Relaxed point defects in HgCd2S3 (Cc)

Each is one defect in a periodic cell, named by the atoms that it adds and removes. Nearby atoms may have rearranged, and its site needn't be the most stable one. Unless it was free, the lattice is the bulk crystal's, which may come from another functional.

Ge in place of one S atom (Cd16GeHg8S23, charge -2), loosely relaxed in r2SCAN+rVV10:
48
Lattice="5.9931 -6.2182 -6.7756 5.9931 6.2182 -6.7756 8.3714 -6.2182 6.7745" pbc="T T T"
Hg 10.702 -0.986 -10.053
S 9.664 -3.215 -9.396
S 13.189 -1.045 -9.281
S 9.609 1.133 -9.325
Hg 13.189 -5.214 -6.804
Cd 9.735 -3.163 -6.813
Cd 16.676 -3.144 -6.776
Hg 6.022 -5.111 -6.669
Cd 13.146 -1.008 -6.747
Cd 6.072 3.108 -6.746
Hg 9.584 0.742 -6.558
Ge 8.244 -1.276 -6.149
S 8.449 -5.216 -5.915
S 15.586 -5.219 -5.878
S 12.093 -3.126 -5.858
S 8.444 3.098 -5.933
Hg 8.477 -1.1 -3.714
Cd 4.904 0.977 -3.475
Hg 11.856 -7.265 -3.404
Cd 8.316 -5.159 -3.383
Cd 4.85 -3.093 -3.429
Cd 8.322 3.094 -3.418
Cd 15.604 -9.291 -3.299
Cd 15.6 -5.195 -3.336
Cd 11.969 -3.076 -3.33
Cd 11.986 1.002 -3.323
S 14.287 -7.238 -2.634
S 3.636 -1.026 -2.574
S 10.726 -9.37 -2.534
S 10.732 -5.147 -2.547
S 7.17 -3.135 -2.455
S 14.385 -3.123 -2.518
S 7.234 1.002 -2.531
S 10.829 -1.034 -2.415
Cd 14.239 -7.187 -0.059
Hg 10.644 -5.103 0.025
Cd 7.181 -3.073 0.034
Cd 3.542 -1.068 -0.035
Cd 10.872 -1.021 0.087
S 13.056 -9.299 0.811
S 9.569 -7.261 0.848
S 13.079 -5.108 0.781
S 5.932 -1.033 0.821
S 6.107 -5.134 0.941
S 9.558 -3.012 0.926
S 13.258 -1.046 0.895
Hg 9.566 -7.231 3.423
S 8.402 -5.141 4.283

Ge in place of one S atom (Cd16GeHg8S23), loosely relaxed in r2SCAN+rVV10:
48
Lattice="5.9931 -6.2182 -6.7756 5.9931 6.2182 -6.7756 8.3714 -6.2182 6.7745" pbc="T T T"
Hg 10.762 -1.013 -10.109
S 13.216 -1.25 -9.327
S 9.694 1.082 -9.216
S 9.625 -3.091 -9.096
Cd 16.684 -3.127 -6.825
Cd 13.249 -1.052 -6.819
Cd 6.039 3.16 -6.782
Hg 9.679 0.876 -6.556
Cd 9.534 -2.968 -6.544
Hg 13.161 -5.252 -6.211
S 8.447 3.301 -6.115
S 15.611 -5.202 -5.857
S 8.347 -5.101 -5.891
S 12.014 -3.069 -5.9
Ge 7.742 -0.247 -5.488
Hg 8.927 -1.924 -3.98
Cd 8.406 3 -3.626
Cd 4.853 1.164 -3.483
Cd 8.294 -5.352 -3.361
Cd 4.854 -3.084 -3.37
Cd 12.021 0.933 -3.42
Hg 11.902 -7.362 -3.273
Cd 15.7 -5.229 -3.276
Cd 12.103 -3.138 -3.321
S 7.372 0.687 -3.34
Cd 15.618 -9.32 -3.234
S 10.737 -9.478 -2.573
S 10.748 -5.181 -2.626
S 14.481 -3.138 -2.554
S 3.719 -0.937 -2.632
S 14.356 -7.243 -2.489
S 7.222 -3.229 -2.49
S 10.879 -1.109 -2.464
Hg 10.516 -5.043 -0.085
Cd 3.543 -0.839 -0.127
Hg 14.306 -11.386 0.028
Cd 13.975 -7.171 0.028
Cd 7.201 -3.06 0
Cd 10.78 -1.064 0.04
S 9.616 -7.253 0.824
S 6.153 -5.188 0.839
S 12.921 -4.953 0.769
S 13.044 -9.343 0.864
S 5.889 -1.09 0.866
S 13.158 -1.042 0.888
S 9.512 -3.002 0.998
Hg 9.653 -7.241 3.4
S 8.405 -5.189 4.249

Ge in place of one S atom (Cd16GeHg8S23, charge +2), loosely relaxed in r2SCAN+rVV10:
48
Lattice="5.9931 -6.2182 -6.7756 5.9931 6.2182 -6.7756 8.3714 -6.2182 6.7745" pbc="T T T"
Hg 11.124 -1.372 -10.387
Cd 14.475 -3.049 -9.887
S 9.836 -3.382 -9.529
S 9.68 0.638 -9.43
S 13.284 -0.945 -9.181
Ge 8.809 -0.62 -7.622
Cd 9.758 -3.016 -7.007
Hg 6.078 -5.164 -6.812
Hg 13.085 -5.08 -6.786
Cd 13.08 -0.833 -6.657
Cd 16.714 -3.127 -6.639
Hg 8.59 1.433 -6.317
S 15.511 -5.224 -5.974
S 8.464 -4.905 -5.955
S 12.008 -3.014 -5.907
S 11.609 1.051 -5.947
S 8.198 3.712 -5.608
Hg 11.488 -7.222 -3.557
Cd 15.641 -5.152 -3.494
Cd 4.921 0.712 -3.5
Cd 11.994 1.047 -3.49
Cd 8.439 -5.156 -3.435
Cd 12.044 -3.164 -3.395
Cd 4.758 -3.289 -3.124
Hg 8.484 -1.144 -2.761
S 14.442 -3.176 -2.564
S 7.273 1.012 -2.6
S 3.584 -1.167 -2.518
S 10.925 -1.059 -2.526
S 10.917 -9.351 -2.409
S 10.801 -5.131 -2.45
S 7.181 -3.201 -2.432
S 15.156 -7.271 -2.061
Cd 14.347 -3.059 -0.063
Cd 13.744 -7.395 -0.023
Cd 10.769 -1.038 0.022
Cd 3.632 -0.782 -0.041
Cd 7.064 -3.281 0.144
Hg 10.667 -5.11 0.176
S 13.166 -0.998 0.712
S 9.529 -7.246 0.846
S 13.178 -5.158 0.774
S 6.023 -1.037 0.807
S 9.48 -3.022 0.903
S 13.097 -9.476 1.068
Hg 9.519 -7.229 3.398
Cd 9.783 -3.21 3.405
S 8.376 -5.128 4.202

Ge in place of one S atom (Cd16GeHg8S23, charge +4), relaxed in r2SCAN+rVV10:
48
Lattice="5.9931 -6.2182 -6.7756 5.9931 6.2182 -6.7756 8.3714 -6.2182 6.7745" pbc="T T T"
Hg 10.866 -1.097 -10.166
Cd 14.447 -2.98 -10.078
S 9.554 1.001 -9.479
S 9.581 -3.114 -9.345
S 13.211 -0.995 -9.286
Hg 10.127 1.292 -7.171
Cd 9.807 -3.614 -6.954
Cd 13.281 -1.086 -6.787
Cd 16.755 -3.186 -6.74
Hg 13.162 -5.236 -6.327
S 15.601 -5.263 -5.971
S 8.343 -5.281 -5.914
S 11.985 -3.077 -5.935
S 8.365 2.903 -5.89
S 12.091 0.949 -5.826
Ge 7.497 0.622 -5.308
Hg 11.964 -7.366 -3.515
Cd 8.466 -5.216 -3.407
Cd 15.515 -5.166 -3.433
Cd 4.757 -3.09 -3.442
Cd 11.962 -3.113 -3.382
Cd 4.623 0.964 -3.35
Cd 11.922 1.07 -3.312
S 7.216 0.985 -2.954
S 14.401 -7.284 -2.707
Hg 8.428 -1.272 -2.701
S 10.867 -5.232 -2.622
S 14.352 -3.127 -2.624
S 10.788 -9.326 -2.485
S 7.104 -3.281 -2.494
S 3.551 -1.111 -2.518
S 10.836 -1.044 -2.52
Cd 13.717 -7.318 -0.379
Hg 10.399 -5.219 -0.196
Cd 14.372 -2.945 -0.161
Hg 14.325 -11.406 -0.089
Cd 3.522 -1.103 -0.014
Cd 10.869 -1.081 0.019
Cd 7.273 -3.203 0.065
S 5.944 -1.156 0.713
S 13.174 -9.355 0.837
S 9.655 -7.313 0.864
S 13.549 -5.171 0.901
S 9.658 -3.115 0.854
S 13.215 -1.025 0.863
Hg 9.513 -7.228 3.412
Cd 9.579 -3.182 3.382
S 8.336 -5.175 4.185

Ge in place of one S atom (Cd16GeHg8S23, charge -1, atomic moments summing to 0.6 μB), loosely relaxed in r2SCAN+rVV10:
48
Lattice="5.9931 -6.2182 -6.7756 5.9931 6.2182 -6.7756 8.3714 -6.2182 6.7745" pbc="T T T"
Cd 14.328 -3.088 -10.113
Hg 10.718 -0.941 -9.967
S 9.667 -3.205 -9.396
S 9.598 1.169 -9.253
S 13.186 -1.012 -9.235
Cd 9.621 -3.325 -6.857
Hg 13.183 -5.101 -6.847
Cd 13.078 -0.944 -6.702
Cd 5.981 3.176 -6.744
Hg 9.151 1.032 -6.5
Ge 8.308 -1.249 -6.098
S 8.367 -5.268 -5.887
S 15.573 -5.134 -5.899
S 11.966 -3.081 -5.887
S 11.856 1.086 -5.885
S 8.35 3.34 -5.872
Hg 8.687 -1.121 -3.668
Hg 11.834 -7.236 -3.48
Cd 4.939 0.986 -3.474
Cd 15.616 -9.317 -3.353
Cd 15.623 -5.152 -3.364
Cd 4.88 -3.092 -3.394
Cd 11.981 1.054 -3.377
Cd 8.329 -5.142 -3.344
Cd 11.98 -3.083 -3.345
S 14.324 -7.234 -2.728
S 3.638 -1.009 -2.613
S 7.289 0.973 -2.579
S 10.754 -9.326 -2.523
S 10.753 -5.143 -2.541
S 7.219 -3.071 -2.472
S 14.379 -3.114 -2.51
S 10.916 -1.01 -2.376
Cd 14.244 -7.25 -0.225
Cd 3.645 -0.988 -0.097
Cd 10.736 -9.294 0.01
Hg 10.73 -5.158 0.039
Cd 7.137 -3.157 0.032
Hg 14.298 -11.402 0.066
Cd 10.759 -1.011 0.128
S 13.126 -9.272 0.834
S 13.188 -5.172 0.77
S 6.007 -1.006 0.773
S 9.521 -7.243 0.854
S 9.541 -3.088 0.883
S 13.148 -1.035 0.965
Hg 9.552 -7.229 3.432
S 8.385 -5.13 4.268

Ge in place of one S atom (Cd16GeHg8S23, charge +1, atomic moments summing to 0.6 μB), relaxed in r2SCAN+rVV10:
48
Lattice="5.9931 -6.2182 -6.7756 5.9931 6.2182 -6.7756 8.3714 -6.2182 6.7745" pbc="T T T"
Hg 10.771 -1.038 -10.118
S 13.185 -1.213 -9.284
S 9.657 1.101 -9.312
S 9.598 -3.076 -9.104
Cd 13.202 -1.036 -6.775
Hg 9.613 1.229 -6.784
Cd 9.566 -3.093 -6.565
Hg 13.215 -5.255 -6.237
S 8.384 3.381 -6.016
S 15.656 -5.174 -5.909
S 8.304 -5.143 -5.876
S 12.01 -3.095 -5.899
S 11.988 0.998 -5.905
Ge 7.821 -0.058 -5.409
Hg 8.766 -1.976 -4.037
Cd 4.822 1.189 -3.451
Cd 8.415 3.046 -3.502
Cd 4.874 -3.037 -3.373
Cd 11.948 0.915 -3.371
Cd 15.601 -9.334 -3.254
Hg 11.907 -7.349 -3.316
Cd 8.322 -5.36 -3.342
Cd 15.647 -5.192 -3.348
Cd 12.08 -3.107 -3.321
S 7.359 0.729 -3.28
S 10.769 -5.181 -2.628
S 14.464 -3.114 -2.556
S 3.701 -0.924 -2.622
S 10.758 -9.441 -2.535
S 14.381 -7.228 -2.53
S 10.77 -1.13 -2.508
S 7.209 -3.267 -2.447
Cd 14.011 -7.088 -0.057
Hg 10.564 -5.088 -0.1
Cd 3.588 -0.823 -0.123
Hg 14.252 -11.357 0.01
Cd 10.741 -9.275 -0.01
Cd 14.366 -2.986 -0.032
Cd 10.74 -1.088 -0.011
Cd 7.198 -3.137 0.061
S 9.577 -7.228 0.847
S 12.985 -4.948 0.787
S 5.928 -1.093 0.844
S 13.133 -9.239 0.864
S 13.11 -1.002 0.886
S 9.533 -3.055 0.982
Hg 9.627 -7.205 3.425
S 8.352 -5.172 4.241

Ge in place of one S atom (Cd16GeHg8S23, charge +3, atomic moments summing to 0.6 μB), loosely relaxed in r2SCAN+rVV10:
48
Lattice="5.9931 -6.2182 -6.7756 5.9931 6.2182 -6.7756 8.3714 -6.2182 6.7745" pbc="T T T"
Cd 14.408 -3.045 -10.206
Hg 10.885 -0.858 -10.096
S 9.653 -3.033 -9.419
S 13.255 -1.036 -9.276
S 9.595 1.075 -9.18
Cd 9.834 -3.453 -7.01
Cd 6.098 3.272 -6.871
Cd 16.719 -3.117 -6.771
Cd 13.237 -0.996 -6.77
Hg 9.412 1.101 -6.624
Hg 13.242 -5.216 -6.268
S 5.309 0.978 -5.972
S 15.66 -5.212 -5.902
S 8.318 -5.036 -5.934
S 12.021 -3.057 -5.938
S 11.877 0.952 -5.939
S 8.426 3.388 -5.935
Ge 7.404 0.04 -5.27
Hg 11.931 -7.358 -3.486
Cd 4.749 1.084 -3.454
Cd 8.452 -5.247 -3.435
Cd 12.025 -3.066 -3.383
Cd 11.969 1.128 -3.448
Cd 15.649 -5.162 -3.346
Cd 4.691 -3.06 -3.327
S 7.335 0.859 -3.07
S 14.404 -7.269 -2.704
Hg 8.594 -1.477 -2.707
S 10.867 -5.175 -2.643
S 14.402 -3.119 -2.592
S 3.608 -0.94 -2.587
S 10.756 -9.337 -2.509
S 7.082 -3.311 -2.478
S 10.929 -0.983 -2.486
Cd 13.801 -7.498 -0.358
Hg 10.376 -5.182 -0.227
Hg 14.278 -11.461 -0.073
Cd 3.569 -0.822 -0.078
Cd 7.122 -3.224 0.085
Cd 10.844 -1.073 0.065
S 5.963 -1.072 0.732
S 9.56 -3.099 0.834
S 13.089 -9.429 0.923
S 9.624 -7.254 0.874
S 13.188 -1.059 0.912
Cd 9.627 -3.154 3.377
Hg 9.539 -7.212 3.45
S 8.345 -5.134 4.193
